Relaxed structures: V2CO

In V2CO, a fraction x of the V atoms was replaced by Cr. Every composition used one cell of 16 atoms with 8 of these sites, and the atoms and the lattice relaxed.

V2CO (Cmcm), relaxed in PBEsol:
{"group": "Cmcm", "cell": {"a": 2.909, "b": 5.046, "c": 9.773}, "sites": [["C", "4a", 0, 0, 0], ["O", "4c", 0, 0.3336, 0.75], ["V", "8f", 0, 0.3332, 0.1068]]}

V2CO (Cmcm), relaxed in r2SCAN:
{"group": "Cmcm", "cell": {"a": 2.934, "b": 5.094, "c": 9.779}, "sites": [["C", "4a", 0, 0, 0], ["O", "4c", 0, 0.3334, 0.75], ["V", "8f", 0, 0.3331, 0.1059]]}

V3Cr5C4O4 (Cm), spin-polarized, relaxed in r2SCAN (doubtful):
{"group": "Cm", "cell": {"a": 20.525, "b": 2.944, "c": 5.111, "beta": 104.1}, "sites": [["C", "2a", 0.2489, 0.5, 0.7437], ["C", "2a", 0.2492, 0, 0.2447], ["C", "2a", 0.4977, 0, 0.5123], ["C", "2a", 0.4991, 0.5, 0.9913], ["Cr", "2a", 0.062, 0.5, 0.906], ["Cr", "2a", 0.1894, 0, 0.5193], ["Cr", "2a", 0.3106, 0, 0.9707], ["Cr", "2a", 0.4436, 0.5, 0.6169], ["Cr", "2a", 0.4483, 0, 0.1231], ["O", "2a", 0.1246, 0.5, 0.2981], ["O", "2a", 0.1266, 0, 0.7936], ["O", "2a", 0.3703, 0, 0.7011], ["O", "2a", 0.3719, 0.5, 0.1927], ["V", "2a", 0.0554, 0, 0.3969], ["V", "2a", 0.1997, 0.5, 0.0206], ["V", "2a", 0.3028, 0.5, 0.4691]]}

Cr2CO (Cmcm), spin-polarized, relaxed in PBEsol (doubtful: the cells may be in different spin or electronic states, so their differences needn't come from the stated change):
{"group": "Cmcm", "cell": {"a": 2.904, "b": 5.026, "c": 9.5}, "sites": [["C", "4a", 0, 0, 0], ["Cr", "8f", 0, 0.3336, 0.1046], ["O", "4c", 0, 0.3338, 0.75]]}

Cr2CO (started in Cmcm), spin-polarized, relaxed in r2SCAN (doubtful):
{"group": "P6_3/mmc", "cell": {"a": 2.973, "c": 10.058}, "sites": [["C", "2a", 0, 0, 0], ["Cr", "4f", "1/3", "2/3", 0.6138], ["O", "2c", "1/3", "2/3", 0.25]]}
